Relaxed structures from a DFT study of a free-standing (001) film of 6 cation layers cut from polar orthorhombic (Pca21) Hf0.5Zr0.5O2; polar axis c, Hf and Zr in alternate planes, with 2 × (OH⁻ added on the positive face and H⁺ added on the negative face) per 26 Å² cell, faces named by its polarization as cut

They can include metastable forms, forms that only their symmetry keeps from distorting, and reference structures, such as a clean host or a free molecule. Many lattices were held, and may come from another functional. Learned potentials proposed many of the starting structures, and made any amorphous part.

A film (4 H, 6 Hf, 26 O and 6 Zr atoms), relaxed in r2SCAN+rVV10:
42
Lattice="5.0381 0 0 -0.0016 5.2489 0 0 0 30.7" pbc="T T F"
H 2.731 1.933 6.995
H 4.499 4.577 7.34
O 3.306 1.294 7.427
O 3.841 3.902 7.584
O 0.688 0.733 8.333
Hf 2.43 5.075 8.69
Zr 4.652 2.305 8.905
O 1.33 3.402 9.118
O 3.08 1.234 10.031
O 3.567 3.99 10.219
O 0.29 1.806 10.926
Zr 2.033 2.84 11.176
Hf 4.226 0.208 11.61
O 0.944 4.453 11.812
O 2.679 1.36 12.599
O 3.198 3.903 12.805
O 4.951 0.803 13.552
Hf 1.667 5.039 13.785
Zr 3.84 2.408 14.2
O 0.56 3.436 14.419
O 2.283 1.252 15.199
O 2.808 4.01 15.401
O 4.535 1.829 16.169
Zr 1.253 2.859 16.395
Hf 3.427 0.229 16.809
O 0.144 4.464 17.035
O 1.891 1.366 17.798
O 2.409 3.911 18.008
O 4.154 0.821 18.76
Hf 0.863 5.056 18.985
Zr 3.049 2.412 19.423
O 4.79 3.471 19.653
O 1.504 1.257 20.394
O 2.004 4.008 20.605
O 3.809 1.814 21.401
Zr 0.412 2.972 21.663
Hf 2.649 0.207 21.928
O 4.314 4.473 22.272
O 1.44 1.587 23.041
O 1.65 4.148 23.255
H 1.847 2.25 23.62
H 0.963 4.654 23.705

A film (4 H, 6 Hf, 26 O and 6 Zr atoms), relaxed in r2SCAN+rVV10:
42
Lattice="5.0381 0 0 -0.0016 5.2489 0 0 0 30.7" pbc="T T F"
H 2.745 1.938 7.002
O 3.297 1.304 7.466
H 0.058 0.111 7.727
O 3.823 3.901 7.727
O 0.668 0.718 8.196
Hf 2.502 5.005 8.69
Zr 4.534 2.444 8.915
O 1.284 3.414 9.169
O 3.052 1.22 10.046
O 3.542 3.962 10.284
O 0.274 1.756 10.917
Zr 1.968 2.816 11.214
Hf 4.184 0.219 11.654
O 0.876 4.411 11.879
O 2.629 1.348 12.633
O 3.142 3.898 12.859
O 4.916 0.832 13.571
Hf 1.613 5.027 13.831
Zr 3.779 2.406 14.249
O 0.482 3.459 14.494
O 2.224 1.252 15.24
O 2.744 4.007 15.461
O 4.485 1.801 16.206
Zr 1.188 2.854 16.451
Hf 3.355 0.233 16.869
O 0.052 4.428 17.129
O 1.826 1.362 17.841
O 2.338 3.912 18.067
O 4.092 0.85 18.821
Hf 0.784 5.041 19.047
Zr 2.999 2.444 19.486
O 4.693 3.504 19.784
O 1.425 1.298 20.416
O 1.915 4.039 20.655
O 3.682 1.846 21.531
Zr 0.431 2.816 21.786
Hf 2.464 0.255 22.01
O 4.298 4.542 22.505
O 1.143 1.36 22.973
H 4.908 5.15 22.973
O 1.669 3.956 23.235
H 2.221 3.322 23.698

A film (4 H, 6 Hf, 26 O and 6 Zr atoms), relaxed in r2SCAN+rVV10:
42
Lattice="5.0381 0 0 -0.0016 5.2489 0 0 0 30.7" pbc="T T F"
H 2.661 1.926 7.023
H 4.423 4.572 7.356
O 3.24 1.29 7.452
O 3.769 3.899 7.614
O 0.623 0.737 8.352
Hf 2.36 5.074 8.718
Zr 4.583 2.301 8.933
O 1.256 3.406 9.15
O 3.008 1.235 10.058
O 3.494 3.99 10.251
O 0.223 1.797 10.947
Zr 1.96 2.841 11.205
Hf 4.149 0.21 11.641
O 0.862 4.444 11.85
O 2.602 1.361 12.627
O 3.119 3.906 12.84
O 4.878 0.816 13.575
Hf 1.586 5.039 13.818
Zr 3.758 2.409 14.233
O 0.469 3.451 14.464
O 2.2 1.257 15.228
O 2.722 4.013 15.44
O 4.459 1.814 16.193
Zr 1.169 2.858 16.431
Hf 3.334 0.238 16.85
O 0.035 4.439 17.102
O 1.805 1.368 17.824
O 2.318 3.916 18.045
O 4.069 0.849 18.803
Hf 0.762 5.045 19.025
Zr 2.978 2.447 19.464
O 4.675 3.504 19.757
O 1.405 1.3 20.395
O 1.895 4.041 20.632
O 3.661 1.85 21.51
Zr 0.413 2.818 21.763
Hf 2.445 0.257 21.988
O 4.279 4.544 22.48
O 1.123 1.361 22.952
H 4.888 5.15 22.951
O 1.649 3.958 23.212
H 2.201 3.324 23.677

A film (4 H, 6 Hf, 26 O and 6 Zr atoms), relaxed in r2SCAN+rVV10:
42
Lattice="5.0381 0 0 -0.0016 5.2489 0 0 0 30.6" pbc="T T F"
H 2.696 1.919 6.999
H 4.457 4.563 7.334
O 3.271 1.281 7.429
O 3.802 3.888 7.586
O 0.653 0.724 8.334
Hf 2.393 5.065 8.694
Zr 4.616 2.293 8.909
O 1.293 3.392 9.122
O 3.042 1.225 10.034
O 3.53 3.981 10.223
O 0.253 1.795 10.929
Zr 1.997 2.831 11.179
Hf 4.186 0.199 11.614
O 0.903 4.442 11.816
O 2.637 1.35 12.601
O 3.156 3.893 12.807
O 4.907 0.796 13.556
Hf 1.623 5.031 13.787
Zr 3.793 2.401 14.204
O 0.514 3.429 14.423
O 2.237 1.247 15.199
O 2.764 4.007 15.4
O 4.486 1.827 16.178
Zr 1.207 2.855 16.396
Hf 3.379 0.223 16.812
O 0.096 4.461 17.042
O 1.847 1.362 17.792
O 2.366 3.905 17.998
O 4.1 0.81 18.784
Hf 0.819 5.057 18.985
Zr 3.011 2.425 19.419
O 4.755 3.457 19.668
O 1.476 1.275 20.377
O 1.965 4.03 20.564
O 3.714 1.863 21.476
Zr 0.393 2.96 21.689
Hf 2.614 0.19 21.905
O 4.355 4.53 22.26
O 1.206 1.366 23.013
O 1.736 3.974 23.169
H 0.55 0.691 23.264
H 2.31 3.334 23.601
